Relaxed structures from a DFT study of a Si dangling bond (backed by two Si and one O) near the interface of HfO2/nitrided SiO2 on Si(001)

They can include metastable forms and reference structures, such as a clean host or a free molecule. Learned potentials proposed many of the starting structures, and made any amorphous part.

A periodic cell (H7Hf66N16O244Si248, charge -1), relaxed in HSE06:
581
Lattice="10.8885 10.8885 0 -10.8885 10.8885 0 0.129 1.8907 38.3862" pbc="T T T"
O 0.238 6.114 0.028
O 2.224 8.244 0.056
O 2.233 19.132 0.057
Si 1.683 2.228 0.281
Si 9.156 9.745 0.342
Si -1.737 9.767 0.342
Si -4.351 12.14 0.311
Si 6.524 12.127 0.313
Si 1.631 13.148 0.3
Si -0.921 4.988 0.382
Si 7.063 7.419 0.368
Si -3.862 7.47 0.35
Si 3.864 4.429 0.525
Si 4.711 10.541 0.461
Si -6.164 10.554 0.453
Si 3.842 15.319 0.529
Si 1.221 7.167 0.834
Si 1.207 18.035 0.799
Si -8.066 11.448 1.544
Si 2.809 11.466 1.534
Si -5.324 14.033 1.527
Si 5.542 14.02 1.521
Si -0.016 14.255 1.585
Si -2.541 16.758 1.575
Si 0.069 3.267 1.661
Si -2.647 5.958 1.667
Si -5.395 8.687 1.678
Si 5.512 8.671 1.666
Si -0.118 8.756 1.788
Si -2.742 11.318 1.788
Si 8.134 11.296 1.781
Si -0.124 19.617 1.782
Si 2.744 5.868 1.992
Si 2.719 16.75 1.991
Si -4.027 4.533 2.935
Si -9.479 10.094 2.941
Si -1.289 12.789 2.947
Si -3.984 15.454 2.905
Si -1.322 1.864 2.975
Si 1.421 10.113 2.951
Si -6.752 12.776 2.997
Si 4.125 12.769 3.004
Si -6.746 7.341 3.083
Si -1.414 7.338 3.138
Si 4.159 7.351 3.091
Si -1.436 18.186 3.104
Si 1.344 4.506 3.223
Si 6.816 9.944 3.16
Si -4.067 9.957 3.154
Si 1.311 15.368 3.195
Si 5.551 5.927 4.348
Si 0.061 11.438 4.347
Si -2.68 14.109 4.337
Si 0.068 0.533 4.355
Si -2.685 3.216 4.357
Si -5.355 5.934 4.362
Si -8.155 8.716 4.37
Si 2.737 8.719 4.37
Si -5.45 11.387 4.401
Si 5.436 11.382 4.399
Si -0.019 16.841 4.441
Si 2.793 3.177 4.465
Si -0.017 5.957 4.461
Si 8.179 8.637 4.511
Si -2.721 8.655 4.529
Si 2.78 14.074 4.454
Si 4.157 4.602 5.731
Si 1.396 7.335 5.742
Si 9.587 10.047 5.734
Si -1.294 10.06 5.737
Si 6.83 12.746 5.72
Si -4.05 12.756 5.71
Si 4.145 15.482 5.734
Si 1.387 18.215 5.733
Si 1.402 1.839 5.796
Si -1.367 4.572 5.785
Si -4.061 7.271 5.828
Si 6.832 7.27 5.822
Si -6.804 10.043 5.774
Si 4.085 10.044 5.779
Si 1.402 12.73 5.794
Si -1.366 15.461 5.774
Si 0.031 3.224 7.129
Si 2.776 5.959 7.078
Si -5.439 8.67 7.132
Si 0.027 8.679 7.106
Si 5.454 8.667 7.129
Si -2.689 11.402 7.078
Si 8.202 11.396 7.079
Si -5.399 14.109 7.094
Si 0.028 14.115 7.124
Si 5.486 14.111 7.098
Si 2.771 16.849 7.077
Si 0.029 19.563 7.102
Si -2.692 5.929 7.176
Si -8.146 11.375 7.169
Si 2.74 11.377 7.167
Si -2.689 16.814 7.17
Si -1.357 1.855 8.464
Si -4.076 4.572 8.487
Si 1.415 4.608 8.456
Si -6.784 7.295 8.478
Si -1.293 7.302 8.496
Si 4.108 7.296 8.479
Si -9.524 10.006 8.486
Si -4.04 10.046 8.462
Si 1.366 10.008 8.488
Si 6.849 10.043 8.463
Si -1.355 12.746 8.463
Si -6.769 12.774 8.481
Si 4.117 12.773 8.483
Si -4.074 15.462 8.484
Si 1.413 15.496 8.454
Si -1.294 18.189 8.493
Si -2.696 3.239 9.821
Si 2.761 3.262 9.843
Si 5.457 5.925 9.847
Si 2.71 8.62 9.814
Si -2.689 8.658 9.819
Si 8.201 8.656 9.818
Si -5.399 11.418 9.836
Si 0.001 11.383 9.817
Si 5.489 11.418 9.836
Si 10.891 11.382 9.818
Si -2.697 14.128 9.819
Si 2.759 14.152 9.843
Si 5.456 16.814 9.847
Si 2.709 19.509 9.814
Si 0.098 5.954 9.871
Si 0.097 16.842 9.869
Si 1.347 1.899 11.136
Si -6.821 10.004 11.085
Si 4.068 10.004 11.085
Si 1.347 12.788 11.136
Si -1.299 4.57 11.161
Si -4.031 7.266 11.168
Si -1.313 9.988 11.186
Si -4.076 12.845 11.209
Si 6.813 12.844 11.209
Si -1.3 15.458 11.16
Si -4.031 18.154 11.168
Si -1.313 20.875 11.185
Si 4.084 4.628 11.266
Si 1.475 7.267 11.301
Si 4.083 15.516 11.266
Si 1.475 18.155 11.3
Si -5.515 8.587 12.412
Si 5.373 8.586 12.412
Si -8.179 11.39 12.399
Si -2.677 11.434 12.428
Si 2.709 11.39 12.398
Si 8.211 11.433 12.428
Si -2.617 5.924 12.536
Si -2.617 16.812 12.535
Si 0.033 3.244 12.571
Si 0.07 8.63 12.581
Si 0.032 14.133 12.57
Si -5.437 14.214 12.644
Si 5.451 14.215 12.643
Si 0.07 19.518 12.581
Si 2.834 5.948 12.798
Si 2.834 16.837 12.797
Si -4.177 10.082 13.535
Si 6.712 10.081 13.535
Si 1.432 10.043 13.843
Si -6.906 12.764 13.789
Si 3.982 12.764 13.788
Si 1.433 20.931 13.843
Si -1.343 12.7 13.867
Si 9.545 12.699 13.867
Si -1.245 7.253 13.963
Si -4.013 15.592 14.018
Si 6.875 15.592 14.017
Si -1.245 18.141 13.963
Si 1.362 4.563 14.076
Si 1.362 15.452 14.075
Si -6.577 7.322 14.159
Si 4.311 7.322 14.159
Si -3.053 8.488 14.695
Si -3.053 19.376 14.695
Si -5.699 11.164 14.927
Si 5.189 11.164 14.927
Si -2.522 3.343 15.182
Si -7.863 8.996 15.206
Si 3.025 8.995 15.206
Si -10.68 11.517 15.187
Si 0.208 11.517 15.187
Si -2.522 14.232 15.183
Si -4.406 6.712 15.315
Si -8.472 13.72 15.271
Si 2.417 13.72 15.27
Si -4.406 17.6 15.315
Si -0.295 5.589 15.473
Si -0.294 16.478 15.472
O -1.385 4.407 15.597
O -6.744 10.118 15.611
O 4.144 10.118 15.61
O -1.384 15.296 15.596
O -9.609 12.62 15.765
O 1.28 12.62 15.765
H -2.878 9.127 16.006
H 8.011 9.127 16.005
O -4.946 11.901 16.132
O 5.94 11.899 16.134
O -0.528 10.717 16.412
O -0.528 21.605 16.411
H -7.786 14.215 16.485
H 3.103 14.215 16.485
O 2.279 8.572 16.597
O -3.066 13.628 16.598
O 7.821 13.628 16.596
O 2.28 19.46 16.597
O -3.651 6.742 16.866
O -3.651 17.63 16.866
O -0.082 5.869 17.082
O -0.082 16.757 17.082
Si -3.9 12.395 17.217
Si 6.988 12.395 17.216
O -2.907 11.171 17.549
O 7.982 11.171 17.549
Si -1.496 10.39 17.652
Si 9.393 10.39 17.652
O 2.287 6.282 17.819
O -6.434 7.816 17.82
O 4.454 7.817 17.82
O -1.666 8.757 17.798
O 2.288 17.169 17.82
O -1.666 19.645 17.798
Si 2.825 7.795 17.917
Si 2.825 18.682 17.916
Si -2.937 7.737 17.985
Si -2.937 18.625 17.986
Si 0.875 5.695 18.381
O -4.82 12.904 18.441
O 6.069 12.904 18.441
Si 0.875 16.583 18.381
O -4.089 8.762 18.459
O 6.8 8.762 18.46
O 1.413 4.172 18.77
O 1.412 15.059 18.77
O -6.675 14.835 18.853
O 4.212 14.835 18.853
O -0.813 11.027 18.984
O 10.075 11.027 18.983
Si -5.475 8.228 19.058
Si 5.413 8.228 19.058
O -2.616 6.735 19.268
Si -5.251 14.186 19.297
Si 5.637 14.187 19.297
O -2.615 17.623 19.269
N 2.391 8.349 19.433
N 2.392 19.238 19.432
Si 2.796 4.229 19.638
Si 2.796 15.117 19.638
N -4.003 15.228 19.593
N 6.885 15.228 19.593
O 0.263 6.401 19.72
O 0.263 17.289 19.719
O -8.163 11.085 19.841
O 2.726 11.084 19.843
O -5.167 6.891 19.933
O 5.721 6.89 19.932
O -6.07 9.42 19.956
O 4.819 9.419 19.957
Si -3.865 5.936 20.055
Si -3.865 16.824 20.055
Si -7.67 9.585 20.213
Si 3.219 9.585 20.214
Si -1.308 11.758 20.324
Si 9.58 11.758 20.323
O -2.496 12.801 20.317
O 8.392 12.802 20.316
O 2.792 5.537 20.552
O 2.791 16.424 20.552
O -8.051 13.8 20.672
O 2.837 13.799 20.672
O 0.078 1.687 20.905
O 0.078 12.576 20.906
O -5.42 13.58 20.908
O 5.468 13.58 20.908
O -1.103 4.228 21.103
O -1.103 15.117 21.103
Hf 1.807 7.284 21.177
Hf 1.806 18.173 21.176
O -1.482 10.593 21.417
O 9.405 10.594 21.416
Hf -3.146 14.435 21.44
Hf 7.742 14.435 21.439
Hf -1.139 6.34 21.496
Hf -1.139 17.228 21.496
O -0.115 8.262 21.593
Hf -8.956 11.519 21.58
Hf 1.933 11.518 21.581
O -0.116 19.151 21.592
N -3.297 5.714 21.658
Si -6.818 13.661 21.729
Si 4.07 13.661 21.729
N -3.297 16.603 21.658
N -8.206 9.44 21.846
N 2.682 9.44 21.848
Si -0.287 3.032 21.873
Si -0.287 13.921 21.873
O -2.549 8.219 21.969
O -2.549 19.107 21.968
Si -1.299 9.205 22.179
Si -1.3 20.094 22.177
O 0.651 5.892 22.296
O 0.65 16.782 22.295
O -7.297 12.299 22.484
O 3.591 12.299 22.485
O 1.066 3.334 22.63
O 1.067 14.223 22.63
O -1.556 13.396 22.737
O 9.331 13.396 22.736
O 2.983 6.756 22.849
O -6.811 14.87 22.802
O 4.077 14.87 22.802
O 2.983 17.645 22.847
O -5.408 8.164 23.046
O 5.48 8.164 23.046
Hf -3.767 7.149 23.25
Hf -3.768 18.038 23.25
Hf 2.151 4.956 23.407
O -3.876 14.303 23.39
O 7.012 14.303 23.389
Hf 2.151 15.846 23.406
O -9.518 11.308 23.505
O 1.37 11.308 23.506
O -1.665 6.338 23.649
O -1.665 17.227 23.649
Hf -7.244 8.534 23.665
Hf 3.645 8.534 23.666
O -1.183 9.599 23.751
O -1.183 20.488 23.75
O 1.458 8.375 24.311
O 1.458 19.263 24.31
Hf -2.522 13.194 24.544
Hf 8.365 13.195 24.542
Hf -5.538 15.017 24.547
Hf 5.35 15.017 24.548
Hf -7.814 12.163 24.588
Hf 3.073 12.163 24.589
O -5.945 13.006 24.627
O 4.943 13.006 24.627
O -4.505 5.887 24.76
O -3.776 11.574 24.757
O 7.112 11.575 24.757
O -4.505 16.776 24.76
Hf 0.571 9.997 24.949
Hf 0.571 20.885 24.947
O 1.084 5.657 24.974
O -7.296 10.278 25.031
O 3.591 10.279 25.032
O 1.084 16.546 24.972
O 3.608 4.914 25.136
O -3.385 8.299 25.058
O -1.069 11.836 25.085
O 9.819 11.836 25.084
O -8.839 13.902 25.058
O 2.048 13.902 25.061
O 3.607 15.803 25.134
O -3.386 19.188 25.057
O -0.977 3.661 25.188
O -0.977 14.549 25.19
Hf -0.947 5.651 25.337
Hf -0.947 16.539 25.337
Hf -2.572 10.1 25.352
Hf 8.316 10.101 25.351
O 3.743 7.645 25.493
O 3.743 18.534 25.491
Hf 0.334 2.294 25.971
Hf 1.948 7.235 26.005
O -9.388 11.504 26.008
O 1.5 11.504 26.01
Hf 0.334 13.183 25.975
Hf 1.949 18.124 26.004
O -0.936 9.471 26.287
O -0.936 20.358 26.285
O -3.174 13.473 26.435
O 7.712 13.476 26.433
Hf -3.978 6.866 26.542
Hf -5.107 12.31 26.475
Hf 5.78 12.311 26.475
Hf -3.979 17.757 26.541
O -2.396 5.757 26.624
O -5.555 14.49 26.614
O 5.331 14.491 26.614
O -2.396 16.648 26.623
O -7.228 12.505 26.697
O 3.66 12.505 26.698
O 1.441 9.075 26.753
Hf -7.666 14.674 26.843
Hf 3.221 14.677 26.844
O 1.44 19.963 26.751
O -0.015 6.695 27.041
O -0.014 17.583 27.04
Hf -7.823 10.401 27.199
Hf 3.065 10.402 27.201
O -5.309 8.19 27.343
O 5.58 8.193 27.343
O -3.19 10.896 27.275
O 7.699 10.898 27.275
O 1.401 3.246 27.595
O 2.616 5.935 27.63
O -5.789 10.639 27.552
O 5.099 10.641 27.554
O -0.653 12.702 27.636
O 10.235 12.703 27.632
O 1.4 14.136 27.597
O 2.617 16.821 27.627
O -5.036 16.661 27.934
O 5.853 16.659 27.935
O -2.793 8.223 27.999
Hf -0.801 8.488 27.996
O -2.795 19.113 27.998
Hf -0.802 19.375 27.994
Hf -2.593 12.715 28.267
Hf 8.295 12.718 28.263
O -4.669 12.849 28.419
O 6.22 12.85 28.419
Hf -4.323 9.557 28.539
Hf 6.566 9.559 28.54
Hf 4.397 7.175 28.638
O 3.087 8.793 28.64
Hf 4.397 18.061 28.639
O 3.087 19.678 28.635
O -8.968 11.229 28.67
O 1.922 11.23 28.673
O -7.002 14.712 28.84
O 3.885 14.712 28.842
Hf -4.95 14.806 28.811
Hf 5.936 14.806 28.814
Hf 0.895 5.728 28.862
Hf 0.896 16.615 28.861
Hf -10.16 12.867 29.204
Hf 0.729 12.868 29.209
O 0.553 7.666 29.349
O -0.572 10.017 29.269
O -2.963 14.485 29.339
O 7.925 14.486 29.342
O 0.553 18.554 29.346
O -0.574 20.906 29.264
O -0.181 4.073 29.539
O -0.181 14.965 29.538
O -5.269 8.308 29.841
O 5.619 8.311 29.841
Hf 1.528 9.597 29.94
Hf 1.526 20.483 29.936
O -1.361 12.589 29.975
O 9.526 12.586 29.97
O 2.066 5.672 30.346
O 4.639 6.057 30.347
O -3.527 10.491 30.271
O 7.361 10.491 30.276
O 2.07 16.564 30.343
O 4.643 16.942 30.348
O -8.895 13.76 30.617
O 1.99 13.764 30.621
Hf -7.465 15.265 30.8
Hf 3.421 15.264 30.805
Hf -1.582 3.671 30.927
O 0.837 11.613 30.945
O -5.375 14.464 30.887
O 5.51 14.461 30.889
Hf -1.583 14.567 30.928
O 0.835 22.501 30.942
O -2.065 5.57 31.158
O -7.878 9.815 31.161
O 3.009 9.812 31.173
Hf -1.161 10.924 31.211
O -2.073 16.463 31.151
Hf -1.165 21.811 31.207
O 0.172 9.269 31.644
O 0.168 20.157 31.636
Hf -5.402 7.469 31.742
Hf 5.486 7.474 31.74
Si -4.188 10.67 31.848
Si 6.699 10.672 31.853
N -5.339 11.955 32.061
N 5.547 11.957 32.07
Si -4.855 13.554 32.154
Si 6.03 13.556 32.16
O -3.177 13.658 32.31
O 7.709 13.661 32.312
O 0.155 4.123 32.365
N -5.172 9.39 32.373
N 5.715 9.393 32.378
Hf -9.708 13.162 32.408
Hf 1.178 13.166 32.416
O 0.148 15.013 32.362
Si -2.407 6.384 32.516
O -1.766 7.891 32.537
Si -2.411 17.275 32.513
O -1.769 18.781 32.531
O -3.981 6.492 32.641
O 0.547 6.677 32.631
Hf -6.889 10.475 32.645
N -0.793 12.644 32.577
N 10.093 12.652 32.566
O -3.985 17.383 32.639
O 0.542 17.566 32.625
Si -0.172 8.134 32.733
Hf 3.997 10.474 32.656
N -2.72 10.982 32.651
N 8.17 10.986 32.654
Si -0.175 19.023 32.728
O -7.806 14.76 32.813
O 3.082 14.756 32.817
O 4.013 6.975 32.911
O 4.016 17.852 32.913
Si -2.312 12.486 33.293
Si 8.578 12.491 33.291
Si -0.005 5.356 33.4
Si -0.009 16.247 33.401
O -8.293 12.056 33.495
O 2.591 12.054 33.496
O -5.326 14.333 33.494
O 5.563 14.341 33.497
O -1.6 5.58 33.689
O -1.605 16.467 33.681
O 2.93 9.495 34.01
O 2.938 20.379 33.991
Si -6.753 14.778 34.077
Si 4.132 14.773 34.084
O 0.327 8.673 34.164
O 0.331 19.57 34.151
Si 3.976 6.817 34.51
Si 3.971 17.7 34.513
O 0.706 5.041 34.82
Si 1.822 8.639 34.789
O 0.711 15.936 34.813
Si 1.824 19.538 34.78
O -2.617 12.765 34.873
O 8.285 12.777 34.872
O -9.847 13.405 34.867
O 1.048 13.42 34.861
O -6.639 16.159 34.862
O 4.235 16.153 34.872
O 2.479 7.178 35.013
Si -8.388 12.644 35.024
Si 2.494 12.644 35.026
O 2.481 18.078 35.019
O -5.749 7.69 35.24
O 5.137 7.7 35.238
O -7.219 13.716 35.207
O 3.679 13.699 35.208
Si 0.435 3.775 35.792
Si 0.434 14.68 35.797
O -1.15 3.686 35.998
O -1.152 14.565 35.968
O 1.595 9.273 36.24
O 1.595 20.2 36.215
O -8.336 11.678 36.268
O 2.526 11.662 36.259
Si -2.218 13.402 36.334
Si 8.671 13.398 36.342
Si -5.753 8.334 36.723
Si 5.143 8.34 36.724
O -6.65 9.684 36.658
O 4.236 9.687 36.661
Si -8.156 10.203 36.898
Si 2.728 10.194 36.895
O 1.214 3.714 37.183
O -3.506 13.972 37.16
O 7.383 13.975 37.164
O 1.214 14.594 37.184
O -4.311 8.735 37.325
O 6.576 8.736 37.329
O -1.35 12.38 37.268
O 9.539 12.375 37.27
H -6.272 12.085 37.426
H 4.604 12.085 37.43
H -1.301 6.363 37.471
O 4.467 7.234 37.666
O 4.478 18.117 37.675
O 2.915 5.258 38.299
O -2.632 10.47 38.286
O 8.249 10.465 38.288
O 2.903 16.145 38.302
Si -0.826 17.716 38.339
O 0.401 18.905 38.34
